Relaxed structures from a DFT study of cleavage through a sheet of S on Co sites in the (0001) plane of Co (P63/mmc); 4.78 S per nm² or 1 per 4 primitive cells of the plane, neutral cell, cut between atomic planes 1.98 Å apart

They can include metastable forms, forms that only their symmetry keeps from distorting, and reference structures, such as a clean host or a free molecule. Many lattices were held, and may come from another functional. Learned potentials proposed many of the starting structures, and made any amorphous part.

A slab (31 Co and 1 S atoms, net moment 50.5 μB), relaxed in PBEsol with the first 8 atoms held:
32
Lattice="4.9146 0 0 2.4573 4.2562 0 0 0 26.4" pbc="T T F"
Co 1.229 0.71 12.203
Co 3.686 0.71 12.203
Co 2.457 2.838 12.203
Co 4.915 2.838 12.203
Co 2.457 1.419 14.188
Co 4.915 1.419 14.188
Co 3.686 3.547 14.188
Co 6.143 3.547 14.188
Co 2.458 1.419 6.288
Co 4.914 1.418 6.288
Co 3.686 3.547 6.289
Co 6.143 3.548 6.288
Co 1.229 0.71 8.218
Co 3.686 0.71 8.217
Co 2.457 2.838 8.218
Co 4.915 2.837 8.218
Co 2.459 1.419 10.232
Co 4.914 1.418 10.232
Co 3.686 3.547 10.227
Co 6.143 3.548 10.232
Co 1.252 0.721 16.164
Co 3.686 0.71 16.189
Co 4.912 2.812 16.164
Co 2.436 2.853 16.164
Co 3.686 3.547 18.115
Co 4.97 1.311 18.17
Co 2.524 1.521 18.17
Co 6.022 3.554 18.17
Co 1.925 0.525 20.091
Co 4.406 2.327 20.091
Co 2.269 3.533 20.091
S 3.686 0.71 21.354

A periodic cell of the crystal with a sheet of the guest (Co31S, net moment 48.2 μB), relaxed in PBEsol with its height free:
{"group": "P-6m2", "cell": {"a": 4.915, "c": 15.883}, "sites": [["Co", "1c", "1/3", "2/3", 0], ["Co", "2h", "1/3", "2/3", 0.2497], ["Co", "2i", "2/3", "1/3", 0.1251], ["Co", "2i", "2/3", "1/3", 0.3742], ["Co", "3j", 0.3333, 0.1666, 0], ["Co", "3k", 0.3358, 0.1679, 0.5], ["Co", "6n", 0.1666, 0.3332, 0.1248], ["Co", "6n", 0.1668, 0.3336, 0.374], ["Co", "6n", 0.3322, 0.1661, 0.2502], ["S", "1d", "1/3", "2/3", 0.5]]}

A periodic cell of the crystal with a sheet of the guest (Co31S, net moment 47.6 μB), relaxed in PBEsol with its height free:
{"group": "P3", "cell": {"a": 4.915, "c": 15.92}, "sites": [["Co", "1b", "1/3", "2/3", 0.1881], ["Co", "1b", "1/3", "2/3", 0.4372], ["Co", "1b", "1/3", "2/3", 0.6863], ["Co", "1c", "2/3", "1/3", 0.0641], ["Co", "1c", "2/3", "1/3", 0.3125], ["Co", "1c", "2/3", "1/3", 0.5619], ["Co", "1c", "2/3", "1/3", 0.8104], ["Co", "3d", 0.1562, 0.8234, 0.0644], ["Co", "3d", 0.1563, 0.8235, 0.81], ["Co", "3d", 0.1654, 0.8323, 0.5615], ["Co", "3d", 0.1655, 0.8323, 0.3128], ["Co", "3d", 0.3322, 0.1631, 0.1877], ["Co", "3d", 0.3323, 0.1631, 0.6867], ["Co", "3d", 0.3334, 0.1661, 0.4372], ["Co", "3d", 0.3373, 0.1164, 0.9373], ["S", "1b", "1/3", "2/3", 0.9376]]}
